Relaxed structures: amorphous Bi57Te43 oxide

A learned potential made each cell by melting and quenching, and DFT then relaxed it at 0 K.

A cell of the glass, with its volume free (Bi22O65Te16), relaxed in r2SCAN+rVV10:
103
Lattice="12.0636 0 0 0 12.0636 0 0 0 12.0636" pbc="T T T"
Te 10.092 2.148 0.052
Bi 4.049 4.643 0.312
O 4.077 7.667 0.291
O 6.693 8.421 0.308
Te 2.807 11.331 0.367
Bi 8.876 8.243 0.52
O 8.577 11.791 0.678
O 4.302 0.32 0.817
O 1.516 0.605 0.777
Te 0.247 8.758 0.802
O 10.749 9.904 1.031
Bi 1.489 2.734 1.257
O 2.019 5.682 1.296
Te 6.992 11.116 1.434
O 5.865 5.581 1.49
O 11.218 7.306 1.593
O 10.375 2.166 1.893
O 3.527 3.389 1.992
Bi 5.449 7.782 2.034
Te 7.533 4.959 2.267
O 6.723 0.492 2.626
O 2.944 8.118 2.685
O 8.069 10.074 2.652
O 4.87 10.337 2.938
Bi 9.925 11.373 2.876
Te 2.012 6.508 2.981
Bi 4.516 0.425 3.218
O 7.496 6.471 3.335
O 2.381 11.147 3.278
O 6.534 3.712 3.374
Te 10.996 3.953 3.568
Te 0.935 0.218 3.661
O 2.067 1.754 3.678
O 9.112 4.068 3.749
O 3.665 5.809 3.69
O 11.671 10.068 3.673
Bi 3.544 3.704 4.33
Bi 3.633 9.457 4.486
Te 7.356 2.404 4.621
O 11.24 2.448 4.642
O 5.497 8.304 4.601
O 1.523 4.3 4.808
O 11.103 5.472 4.769
O 9.27 11.365 4.892
O 5.618 1.885 5.026
O 9.75 8.519 4.957
O 0.587 7.824 5.061
Bi 5.898 6.384 5.359
Te 11.433 9.22 5.358
Bi 7.949 9.789 5.401
O 4.337 11.476 5.358
O 0.753 0.095 5.516
O 7.428 3.585 6.086
Bi 0.869 2.347 6.288
Bi 0.583 5.835 6.25
O 7.745 7.021 6.327
Bi 9.21 5.246 6.437
O 4.265 4.539 6.547
O 7.029 11.699 6.833
O 11.333 4.05 6.934
O 3.272 1.437 7.198
O 10.746 6.775 7.229
Te 4.17 11.819 7.213
O 5.22 7.266 7.253
O 2.739 10.628 7.394
Bi 5.524 3.076 7.645
O 8.706 9.792 7.613
Te 10.676 11.803 7.555
O 11.681 1.314 7.901
Bi 7.062 7.588 8.368
O 0.742 7.886 8.415
O 1.266 3.428 8.496
O 6.178 5.027 8.481
Bi 4.061 5.822 8.461
O 6.176 9.549 8.475
Te 7.489 11.013 8.497
O 9.083 4.816 8.629
O 9.301 0.248 8.727
O 11.465 10.715 8.887
Bi 11.221 3.514 9.002
Te 11.134 7.364 9.035
O 4.064 3.686 9.236
Bi 1.744 9.823 9.291
Bi 2.644 2.168 9.63
O 4.981 1.242 9.737
O 11.667 5.632 9.702
O 7.375 2.594 9.793
O 3.218 8.321 9.877
O 5.526 7.012 10.068
Bi 7.71 4.738 10.24
O 2.899 11.476 10.568
O 9.211 9.379 10.773
Te 4.818 8.574 10.883
Te 6.249 1.649 11.017
Bi 10.521 10.991 11.019
O 0.02 7.621 11.3
O 0.488 10.105 11.348
O 9.338 6.459 11.442
O 2.496 3.265 11.539
O 11.816 2.693 11.567
O 9.313 3.83 11.805
O 5.756 3.239 11.882
Bi 11.259 5.732 12.053

A cell of the glass, with its volume free (Bi20O62Te16), relaxed in r2SCAN+rVV10:
98
Lattice="11.8881 0 0 0 11.8881 0 0 0 11.8881" pbc="T T T"
O 3.354 10.861 0.062
O 4.812 6.432 0.414
Bi 4 4.403 0.46
O 2.119 5.514 0.531
Te 11.463 0.192 0.568
Te 0.802 4.048 0.62
Bi 10.636 8.083 0.596
O 9.561 11.72 0.55
O 5.381 1.201 0.882
O 11.406 2.027 1.015
Te 8.871 4.826 0.996
Te 6.074 7.63 1.115
O 7.059 10.48 1.332
O 10.214 6.114 1.49
Bi 2.483 8.042 1.62
O 4.743 8.69 1.902
Bi 4.538 11.256 1.907
O 0.21 7.987 2.087
O 9.581 9.155 2.144
O 2.884 0.759 2.52
O 7.853 2.255 2.542
O 7.775 5.065 2.48
Bi 8.715 11.077 2.508
O 11.298 11.543 2.452
O 2.209 9.895 2.606
Te 6.001 2.47 2.676
O 10.473 3.909 3.075
Te 11.066 2.156 3.446
Bi 0.071 5.902 3.419
O 0.995 2.583 3.488
O 2.164 6.897 3.545
O 5.645 0.852 3.58
Bi 0.375 9.895 3.634
Te 8.689 7.515 3.858
Te 2.548 1.137 4.306
O 6.142 3.41 4.411
O 10.474 7.168 4.445
Bi 8.298 3.772 4.486
O 1.045 0.029 4.762
O 8.414 9.116 4.784
O 7.902 6.235 5.081
O 4.648 7.512 5.142
O 3.596 11.594 5.209
O 7.986 1.535 5.409
O 10.759 2.475 5.398
O 0.735 5.352 5.443
O 1.592 9.091 5.415
Te 5.274 9.409 5.569
Bi 2.584 7.111 5.661
Bi 5.93 1.17 6.001
Te 1.372 3.692 6.351
O 6.381 10.964 6.374
Bi 9.739 0.939 6.511
Bi 6.194 5.922 6.462
O 3.009 4.648 6.582
O 7.686 4.185 6.721
Bi 2.13 10.714 6.666
O 6.43 8.381 6.768
O 4.006 9.497 6.984
Bi 8.332 9.69 7.162
Te 11.357 7.93 7.346
O 10.996 9.787 7.287
O 2.486 2.099 7.464
O 9.384 7.668 7.473
O 5.369 3.905 7.78
O 11.827 0.546 7.985
O 9.353 2.455 7.97
O 0.576 4.299 7.976
O 6.815 1.592 8.052
O 1.37 8.578 8.197
Te 7.592 3.299 8.368
O 4.14 6.326 8.362
Te 3.802 4.483 8.609
O 6.913 6.374 8.574
O 9.275 11.393 8.825
O 9.421 4.825 9.045
Bi 5.576 8.067 9.03
O 7.574 9.068 9.12
O 11.306 7.403 9.208
Te 11.095 11.201 9.222
Bi 10.98 3.459 9.319
Bi 1.906 1.543 9.392
Bi 8.846 6.823 9.511
O 2.018 11.216 9.451
Te 1.531 7.644 9.877
O 3.977 0.943 9.971
Te 3.716 10.659 10.148
O 3.155 8.681 10.228
O 4.743 4.137 10.412
O 11.107 0.825 10.478
O 6.268 11.385 10.466
Bi 5.871 1.535 10.707
O 11.649 4.688 11.09
Bi 7.83 10.221 11.116
O 6.3 8.498 11.32
O 0.742 8.559 11.323
O 2.113 3.026 11.632
O 7.964 6.016 11.758

A cell of the glass, with its volume free (Bi22O65Te16), relaxed in r2SCAN+rVV10:
103
Lattice="12.1148 0 0 0 12.1148 0 0 0 12.1148" pbc="T T T"
O 1.144 1.652 0.123
O 2.562 4.04 0.072
Bi 5.647 8.714 0.126
Te 9.109 7.382 0.171
O 9.875 9.367 0.466
O 0.082 10.995 0.546
Bi 8.098 3.807 0.577
Te 4.754 0.589 0.71
O 3.359 9.011 0.694
Te 11.44 0.595 0.841
O 6.504 1.229 0.832
Bi 4.303 5.113 0.967
O 2.254 6.451 1.09
O 4.062 2.096 1.641
O 11.47 7.109 1.639
O 6.771 7.408 1.612
O 0.11 4.523 1.76
Bi 1.609 2.931 2.027
O 10.135 11.84 2.047
Te 2.46 8.012 2.141
O 0.077 1.242 2.444
O 9.297 5.054 2.424
Bi 10.575 9.784 2.524
O 6.693 4.188 2.552
O 5.904 9.844 2.642
O 4.081 7.312 2.786
O 8.608 8.938 3.13
O 4.833 0.106 3.25
O 3.581 4.28 3.154
Te 6.829 8.321 3.241
Bi 11.373 5.688 3.267
Bi 4.795 2.376 3.727
Te 7.892 5.005 3.748
Te 4.159 10.591 3.853
O 2.553 1.893 4.007
O 1.574 6.767 4.035
Bi 10.656 1.516 4.374
O 11.763 3.405 4.457
O 8.625 3.495 4.559
Bi 3.482 5.741 4.695
O 10.169 10.796 4.68
O 0.277 9.123 4.904
O 2.582 11.337 4.935
O 0.246 0.595 5.312
O 3.09 8.541 5.398
O 5.243 10.329 5.375
Te 2.158 0.958 5.571
O 6.125 4.878 5.597
O 4.249 1.262 5.726
O 6.795 1.707 5.77
O 2.136 4.561 5.912
Te 1.387 7.898 5.872
O 6.194 7.686 6.088
Te 11.109 10.176 6.149
O 11.396 5.77 6.346
Bi 7.984 9.315 6.315
O 10.208 8.502 6.366
O 9.955 1.813 6.515
Bi 0.222 3.887 6.454
O 8.431 5.976 6.587
Bi 8.177 3.055 6.778
Te 5.63 0.741 6.929
Te 6.522 6.067 6.993
Bi 4.47 9.2 7.189
O 9.394 10.776 7.339
O 1.427 9.131 7.52
O 3.968 6.549 7.639
O 6.55 10.217 7.735
Bi 10.113 6.542 7.85
O 3.66 11.118 7.928
O 5.116 2.121 8.077
O 8.02 8.146 8.223
Bi 1.621 11.128 8.215
O 7.828 1.26 8.351
Bi 9.754 0.458 8.456
O 10.163 4.403 8.614
Te 2.898 5.384 8.642
O 7.185 4.02 9.095
Te 7.348 9.572 9.435
O 4.217 4.667 9.78
O 2.018 6.606 9.79
O 5.646 8.879 9.834
Bi 6.351 2.257 9.933
O 0.471 3.777 9.889
Te 10.775 3.328 10.043
O 1.514 10.424 10.156
Bi 6.326 5.704 10.255
O 9.481 11.578 10.503
Bi 2.361 2.556 10.717
Bi 2.648 8.597 10.666
O 10.41 7.335 10.906
O 6.673 11.552 10.86
Bi 11.387 9.645 11.02
O 4.197 1.357 11.185
O 8.43 1.827 11.197
O 7.734 8.244 11.234
O 10.38 4.206 11.619
O 8.138 5.697 11.628
O 6.075 4.091 11.724
O 4.834 6.832 11.706
O 0.823 8.294 11.706
Te 8.162 0.04 11.847
Bi 0.288 6.04 12.103

A cell of the glass, with its volume free (Bi22O65Te16), relaxed in r2SCAN+rVV10:
103
Lattice="12.2446 0 0 0 12.2446 0 0 0 12.2446" pbc="T T T"
Te 9.566 6.794 0.041
Te 12.084 3.609 0.242
O 7.972 11.043 0.24
O 10.189 3.635 0.421
O 10.542 11.5 0.531
Bi 3.386 9.758 0.772
O 5.865 7.094 0.997
O 1.231 9.914 1.11
O 8.671 1.469 1.162
O 4.938 2.069 1.244
Te 3.963 5.762 1.212
O 7.74 4.233 1.311
O 2.292 4.731 1.373
Te 3.143 1.457 1.465
O 3.079 7.355 1.565
Bi 9.487 10.171 1.762
O 0.755 0.276 1.868
O 0.163 2.987 1.998
Te 8.991 3.105 2.049
Te 0.018 7.259 2.005
O 10.399 7.55 2.01
O 3.603 11.985 2.039
Te 6.849 0.497 2.407
Te 6.924 7.202 2.521
O 12.154 5.683 3.012
O 2.844 2.245 3.147
O 8.327 11.732 3.063
O 7.431 2.151 3.215
O 11.073 10.93 3.246
Bi 1.481 4.053 3.339
O 3.337 9.631 3.267
Bi 1.047 10.69 3.261
O 6.145 8.641 3.398
Bi 11.272 0.912 3.481
O 0.293 8.439 3.484
O 6.014 5.886 3.601
O 5.858 0.134 3.993
Bi 4.137 8.186 4.493
Te 7.396 4.602 4.558
O 0.626 0.413 4.695
O 11.825 3.185 4.736
Bi 3.921 11.561 4.669
Te 9.071 10.836 5.115
O 9.968 0.232 5.28
O 8.165 6.228 5.261
O 1.979 7.279 5.359
O 9.071 3.59 5.542
Te 10.752 4.454 5.594
Te 0.259 7.948 5.568
O 4.658 9.848 5.717
O 6.232 3.956 5.804
O 0.671 9.771 5.757
Bi 6.648 1.422 5.952
O 7.578 11.513 6.081
O 4.598 0.894 6.206
Bi 2.624 1.716 6.716
Te 8.038 7.638 6.703
O 9.904 10.163 6.756
Bi 0.002 11.656 6.807
O 2.146 11.97 6.92
O 11.153 4.077 7.373
O 9.541 7.035 7.576
O 0.431 7.567 7.603
O 6.991 6.469 7.802
Te 1.445 5.897 8.046
O 6.922 1.287 8.096
Te 5.401 8.993 8.25
O 7.309 9.234 8.187
Bi 8.834 11.803 8.196
O 10.618 0.911 8.513
O 1.08 2.307 8.566
O 3.5 1.562 8.669
O 2.958 4.329 8.71
O 0.174 10.549 8.716
Bi 8.498 5.358 9.033
Bi 11.364 2.727 9.146
O 2.621 6.984 9.081
Bi 11.153 8.883 9.095
O 4.92 10.565 9.084
O 0.436 5.52 9.562
Bi 4.925 5.859 9.595
Bi 5.689 0.73 9.718
Bi 2.316 9.989 9.652
Te 2.747 2.845 9.841
O 5.52 7.96 9.847
O 9.611 10.371 9.853
O 7.443 11.658 10.009
O 9.208 6.849 10.334
O 4.639 3.025 10.374
O 6.824 5.058 10.352
O 0.51 8.767 10.55
Bi 7.812 9.596 10.769
O 7.08 1.81 11.14
Bi 1.541 6.983 11.168
O 3.02 8.573 11.199
O 2.623 11.276 11.34
Bi 8.992 0.437 11.493
O 3.867 5.708 11.54
O 12.116 1.976 11.563
Bi 6.087 3.458 12.009
O 11.361 6.368 12.043
O 9.494 8.681 12.085
Bi 0.422 11.697 12.188

A cell of the glass, with its volume free (Bi22O65Te16), relaxed in r2SCAN+rVV10:
103
Lattice="12.0636 0 0 0 12.0636 0 0 0 12.0636" pbc="T T T"
O 7.281 4.26 0.229
Te 8.991 5.146 0.184
Bi 2.551 0.131 0.4
Bi 1.622 5.655 0.532
O 4.824 0.311 0.638
O 7.967 8.192 0.812
O 9.619 0.92 1.033
O 0.252 11.799 1.145
Bi 11.289 8.224 1.292
O 5.247 9.131 1.293
Te 6.281 7.588 1.425
Te 11.552 2.746 1.483
O 7.083 1.435 1.566
Te 5.03 1.905 1.712
O 0.818 4.109 1.79
O 2.874 10.527 1.811
O 3.048 1.718 1.885
O 3.44 5.494 1.858
O 0.772 6.854 2.118
O 10.223 3.742 2.321
O 7.984 10.962 2.406
Te 8.569 0.658 2.589
O 11.89 9.598 2.807
O 12.051 1.732 3.008
Te 4.359 10.527 2.988
Te 0.127 11.512 2.995
O 10.28 7.13 3.136
O 5.106 1.177 3.456
O 10.37 11.669 3.473
Te 3.675 5.417 3.731
Bi 11.997 5.667 3.719
Te 8.591 6.072 3.731
O 4.417 3.713 3.937
Bi 9.185 9.517 3.893
O 3.985 8.963 3.978
O 7.764 7.715 4.175
O 1.985 4.945 4.338
O 3.273 11.484 4.336
Bi 3.038 1.692 4.396
O 6.994 5.198 4.564
Bi 6.773 2.899 5.112
O 0.463 7.199 5.232
O 9.637 5.789 5.327
Bi 11.173 2.723 5.369
Bi 2.388 9.424 5.512
O 8.159 10.512 5.544
O 8.869 3.079 5.746
O 10.276 8.906 5.84
O 0.798 1.263 5.867
O 10.321 0.903 6.181
O 4.222 1.665 6.175
Bi 6.002 6.331 6.246
O 3.527 7.861 6.519
Bi 5.164 11.855 6.566
Te 11.421 7.662 6.672
Te 11.808 11.881 6.677
O 6.538 4.214 6.825
O 6.766 1.493 6.898
O 3.221 10.718 6.95
O 11.152 3.852 7.2
Bi 9.112 4.653 7.182
O 4.187 5.396 7.322
Te 8.532 9.802 7.306
O 0.582 8.877 7.358
O 7.592 6.73 7.602
O 10.022 10.866 7.77
Te 3.12 6.794 8.026
Bi 8.679 0.914 8.086
O 7.367 11.157 8.085
O 0.096 0.43 8.395
Bi 5.659 2.951 8.381
O 4.652 0.27 8.615
Bi 2.345 11.503 8.968
O 7.63 2.591 9.191
Bi 2.096 3.118 9.169
O 4.497 7.441 9.156
O 0.56 6.377 9.472
O 2.228 8.788 9.468
O 5.956 4.874 9.719
Bi 7.124 7.191 9.691
O 8.646 8.837 9.764
Te 11.359 5.108 9.977
Te 0.452 8.774 10.097
O 2.35 1.356 10.192
O 8.988 0.191 10.324
O 5.857 9.533 10.364
Bi 5.597 11.687 10.43
O 0.516 3.716 10.466
O 3.312 4.289 10.496
O 0.693 10.665 10.491
O 8.789 5.968 10.555
O 3.632 10.898 10.773
O 5.484 2.533 10.988
Bi 4.028 8.635 11.039
Bi 11.055 12.019 11.232
Te 5.108 4.373 11.312
Bi 7.927 2.134 11.408
Bi 8.282 10.031 11.437
O 9.702 3.556 11.461
O 11.306 5.701 11.795
O 5.685 6.945 11.826
O 10.39 10.094 11.834
O 0.965 8.218 11.851
